Relaxed structures from a DFT study of these cases:
- the Ru-P pair (Ru on Cu's site and P on Cu's site) in Cu (Fm-3m); 108-site supercell
- Ru on Cu's site in Cu (Fm-3m); 108-site supercell
- P on Cu's site in Cu (Fm-3m); 108-site supercell

They can include metastable forms, forms that only their symmetry keeps from distorting, and reference structures, such as a clean host or a free molecule. Many lattices were held, and may come from another functional. Learned potentials proposed many of the starting structures, and made any amorphous part.

A supercell with Ru in place of Cu and P in place of Cu (106 Cu, 1 P and 1 Ru atoms), relaxed in r2SCAN:
108
Lattice="0 0 10.7158 10.7158 0 0 0 10.7158 0" pbc="T T T"
Cu 3.578 0.005 0
Cu 1.782 1.779 0
Cu 5.365 1.779 0
Cu 8.948 1.819 0
Cu 0.014 3.575 0
Cu 3.571 3.573 0
Cu 7.139 3.566 0
Cu 8.925 5.333 0
Cu 1.783 5.361 0
Cu 5.365 5.361 0
Cu 3.569 7.13 0
Cu 10.714 7.146 0
Cu 7.148 7.174 0
Cu 1.811 8.934 0
Cu 5.325 8.912 0
P 8.879 8.981 0
Ru 7.233 10.627 0
Cu 10.685 10.711 0
Cu 1.777 0.001 1.782
Cu 0.011 1.796 1.797
Cu 3.571 1.787 1.784
Cu 7.148 1.789 1.799
Cu 1.791 3.575 1.785
Cu 5.357 3.573 1.784
Cu 8.934 3.578 1.797
Cu 0.001 5.363 1.784
Cu 3.569 5.353 1.785
Cu 7.143 5.367 1.782
Cu 1.781 7.143 1.784
Cu 5.348 7.133 1.797
Cu 8.931 7.149 1.781
Cu 3.566 8.926 1.797
Cu 10.711 8.929 1.781
Cu 5.354 10.711 1.799
Cu 8.968 0.023 1.879
Cu 7.121 8.892 1.879
Cu 0.021 0.004 3.591
Cu 3.564 0.002 3.571
Cu 7.137 0.006 3.59
Cu 1.796 1.794 3.574
Cu 5.352 1.792 3.575
Cu 8.936 1.808 3.596
Cu 0.01 3.582 3.574
Cu 3.571 3.573 3.57
Cu 7.142 3.58 3.571
Cu 5.35 5.348 3.574
Cu 1.789 5.355 3.571
Cu 8.935 5.36 3.566
Cu 0.004 7.14 3.564
Cu 3.562 7.134 3.574
Cu 7.139 7.123 3.591
Cu 1.784 8.924 3.566
Cu 5.336 8.923 3.596
Cu 8.942 8.918 3.619
Cu 1.797 0.003 5.358
Cu 5.344 0.006 5.358
Cu 8.936 0.012 5.358
Cu 0.015 1.801 5.358
Cu 3.572 1.793 5.358
Cu 7.138 1.8 5.358
Cu 1.793 3.576 5.358
Cu 5.351 3.572 5.358
Cu 8.937 3.59 5.358
Cu 7.141 5.347 5.358
Cu 0.008 5.359 5.358
Cu 3.568 5.351 5.358
Cu 1.785 7.136 5.358
Cu 5.343 7.129 5.358
Cu 8.939 7.12 5.358
Cu 0.024 8.921 5.358
Cu 3.554 8.922 5.358
Cu 7.132 8.924 5.358
Cu 0.021 0.004 7.125
Cu 3.564 0.002 7.144
Cu 7.137 0.006 7.126
Cu 1.796 1.794 7.142
Cu 5.352 1.792 7.141
Cu 8.936 1.808 7.12
Cu 0.01 3.582 7.142
Cu 3.571 3.573 7.146
Cu 7.142 3.58 7.144
Cu 5.35 5.348 7.142
Cu 1.789 5.355 7.145
Cu 8.935 5.36 7.15
Cu 3.562 7.134 7.142
Cu 7.139 7.123 7.125
Cu 1.784 8.924 7.15
Cu 5.336 8.923 7.12
Cu 8.942 8.918 7.097
Cu 0.004 7.14 7.151
Cu 8.968 0.023 8.836
Cu 7.121 8.892 8.836
Cu 1.777 0.001 8.934
Cu 0.011 1.796 8.919
Cu 3.571 1.787 8.932
Cu 7.148 1.789 8.917
Cu 1.791 3.575 8.931
Cu 5.357 3.573 8.932
Cu 8.934 3.578 8.918
Cu 0.001 5.363 8.932
Cu 3.569 5.353 8.931
Cu 7.143 5.367 8.934
Cu 1.781 7.143 8.932
Cu 5.348 7.133 8.919
Cu 8.931 7.149 8.935
Cu 3.566 8.926 8.918
Cu 10.711 8.929 8.935
Cu 5.354 10.711 8.917

A supercell with Ru in place of Cu and P in place of Cu (106 Cu, 1 P and 1 Ru atoms), relaxed in r2SCAN:
108
Lattice="0 0 10.7158 10.7158 0 0 0 10.7158 0" pbc="T T T"
P 3.557 0 0
Ru 7.187 0 0
Cu 10.689 0 0
Cu 1.779 1.788 0
Cu 5.344 1.804 0
Cu 8.954 1.821 0
Cu 0.01 3.582 0
Cu 3.568 3.601 0
Cu 7.144 3.572 0
Cu 1.78 5.358 0
Cu 5.368 5.358 0
Cu 8.932 5.358 0
Cu 0.01 7.133 0
Cu 3.568 7.115 0
Cu 7.144 7.144 0
Cu 1.779 8.928 0
Cu 5.344 8.911 0
Cu 8.954 8.895 0
Cu 1.779 0 1.788
Cu 5.344 0 1.804
Cu 8.954 0 1.821
Cu 0.01 1.793 1.793
Cu 3.563 1.79 1.79
Cu 7.145 1.81 1.81
Cu 1.785 3.574 1.791
Cu 5.353 3.578 1.791
Cu 8.936 3.581 1.793
Cu 0.001 5.358 1.793
Cu 3.569 5.358 1.799
Cu 7.147 5.358 1.79
Cu 1.785 7.142 1.791
Cu 5.353 7.138 1.791
Cu 8.936 7.135 1.793
Cu 0.01 8.923 1.793
Cu 3.563 8.926 1.79
Cu 7.145 8.905 1.81
Cu 0.01 0 3.582
Cu 3.568 0 3.601
Cu 7.144 0 3.572
Cu 1.785 1.791 3.574
Cu 5.353 1.791 3.578
Cu 8.936 1.793 3.581
Cu 0 3.578 3.578
Cu 3.568 3.572 3.572
Cu 7.143 3.581 3.581
Cu 1.784 5.358 3.576
Cu 5.354 5.358 3.576
Cu 8.931 5.358 3.578
Cu 0 7.138 3.578
Cu 3.568 7.143 3.572
Cu 7.143 7.135 3.581
Cu 1.785 8.925 3.574
Cu 5.353 8.924 3.578
Cu 8.936 8.923 3.581
Cu 1.78 0 5.358
Cu 5.368 0 5.358
Cu 8.932 0 5.358
Cu 0.001 1.793 5.358
Cu 3.569 1.799 5.358
Cu 7.147 1.79 5.358
Cu 1.784 3.576 5.358
Cu 5.354 3.576 5.358
Cu 8.931 3.578 5.358
Cu 0 5.358 5.358
Cu 3.569 5.358 5.358
Cu 7.141 5.358 5.358
Cu 1.784 7.14 5.358
Cu 5.354 7.14 5.358
Cu 8.931 7.138 5.358
Cu 0.001 8.923 5.358
Cu 3.569 8.917 5.358
Cu 7.147 8.926 5.358
Cu 0.01 0 7.133
Cu 3.568 0 7.115
Cu 7.144 0 7.144
Cu 1.785 1.791 7.142
Cu 5.353 1.791 7.138
Cu 8.936 1.793 7.135
Cu 0 3.578 7.138
Cu 3.568 3.572 7.143
Cu 7.143 3.581 7.135
Cu 1.784 5.358 7.14
Cu 5.354 5.358 7.14
Cu 8.931 5.358 7.138
Cu 0 7.138 7.138
Cu 3.568 7.143 7.143
Cu 7.143 7.135 7.135
Cu 1.785 8.925 7.142
Cu 5.353 8.924 7.138
Cu 8.936 8.923 7.135
Cu 1.779 0 8.928
Cu 5.344 0 8.911
Cu 8.954 0 8.895
Cu 0.01 1.793 8.923
Cu 3.563 1.79 8.926
Cu 7.145 1.81 8.905
Cu 1.785 3.574 8.925
Cu 5.353 3.578 8.924
Cu 8.936 3.581 8.923
Cu 0.001 5.358 8.923
Cu 3.569 5.358 8.917
Cu 7.147 5.358 8.926
Cu 1.785 7.142 8.925
Cu 5.353 7.138 8.924
Cu 8.936 7.135 8.923
Cu 0.01 8.923 8.923
Cu 3.563 8.926 8.926
Cu 7.145 8.905 8.905

A supercell with Ru in place of Cu and P in place of Cu (106 Cu, 1 P and 1 Ru atoms), relaxed in r2SCAN:
108
Lattice="0 0 10.7158 10.7158 0 0 0 10.7158 0" pbc="T T T"
Cu 0.006 -0.001 0.001
Cu 1.789 1.791 0.003
Cu 5.338 1.809 -0.001
Cu 8.949 1.805 0.035
Cu 0.01 3.582 0.007
Cu 7.143 3.578 0.001
Cu 1.79 5.362 0.001
Cu 5.355 5.364 0
Cu 8.935 5.361 0.003
Cu 7.143 7.144 0
Cu 1.792 8.927 0
Cu 8.952 8.91 -0.001
Cu 3.572 10.715 0
Ru 7.136 10.708 0.011
Cu 0.021 1.79 1.793
Cu 3.569 1.793 1.791
Cu 7.128 1.807 1.806
Cu 1.795 3.581 1.789
Cu 5.35 3.587 1.791
Cu 8.933 3.593 1.793
Cu 0.009 5.367 1.789
Cu 3.57 5.363 1.79
Cu 7.14 5.366 1.789
Cu 1.792 7.142 1.79
Cu 5.349 7.138 1.791
Cu 8.937 7.141 1.791
Cu 0.015 8.922 1.791
Cu 3.566 8.921 1.791
Cu 7.139 8.901 1.811
Cu 1.794 10.712 1.789
Cu 5.329 10.711 1.811
Cu 8.951 10.7 1.806
Cu 8.931 1.787 3.542
Cu 1.788 1.79 3.574
Cu 5.353 1.791 3.581
Cu 0.008 3.58 3.567
Cu 3.57 3.578 3.575
Cu 7.139 3.581 3.578
Cu 1.79 5.362 3.573
Cu 5.35 5.363 3.574
Cu 8.933 5.36 3.574
Cu 0.006 7.142 3.575
Cu 3.568 7.14 3.578
Cu 7.14 7.136 3.582
Cu 1.791 8.922 3.574
Cu 5.347 8.918 3.579
Cu 8.934 8.925 3.581
Cu 0.009 10.711 3.578
Cu 3.564 10.712 3.582
Cu 7.138 10.71 3.569
Cu 0.003 1.79 5.342
Cu 3.568 1.789 5.347
Cu 8.934 3.575 5.342
Cu 8.932 7.14 5.347
Cu 1.779 0 5.359
Cu 8.927 -0.001 5.355
Cu 7.143 1.783 5.355
Cu 1.781 3.574 5.356
Cu 5.358 3.575 5.357
Cu 0.002 5.353 5.356
Cu 3.568 5.357 5.36
Cu 7.143 5.351 5.359
Cu 1.785 7.14 5.36
Cu 5.352 7.137 5.359
Cu 0.003 8.93 5.357
Cu 3.565 8.924 5.359
Cu 7.14 8.93 5.358
Cu 5.358 10.712 5.358
Cu 0 0.009 7.137
Cu 1.811 1.79 7.139
Cu 5.326 1.79 7.139
P 8.942 1.798 7.111
Cu 3.568 3.584 7.14
Cu 7.153 3.572 7.137
Cu 10.708 3.565 7.139
Cu 1.777 5.349 7.14
Cu 5.359 5.352 7.141
Cu 8.934 5.383 7.139
Cu 0.012 7.14 7.14
Cu 3.565 7.137 7.14
Cu 7.134 7.135 7.136
Cu 1.78 8.931 7.141
Cu 5.351 8.923 7.136
Cu 8.934 8.898 7.139
Cu 3.563 10.706 7.136
Cu 7.142 10.714 7.148
Cu 1.784 0.003 8.927
Cu 5.339 0 8.909
Cu 8.95 0.01 8.913
Cu 0.011 1.794 8.935
Cu 3.564 1.794 8.935
Cu 7.154 1.807 8.913
Cu 1.782 3.577 8.927
Cu 5.36 3.58 8.924
Cu 8.938 3.583 8.935
Cu 0.005 5.354 8.927
Cu 3.568 5.359 8.923
Cu 7.147 5.356 8.927
Cu 1.787 7.14 8.923
Cu 5.351 7.136 8.923
Cu 8.938 7.136 8.935
Cu 0.008 8.932 8.924
Cu 3.564 8.923 8.923
Cu 7.144 8.911 8.909
Cu 3.569 3.584 10.714
Cu 0.012 7.141 10.714
Cu 3.564 7.136 10.713
Cu 5.331 8.903 10.715
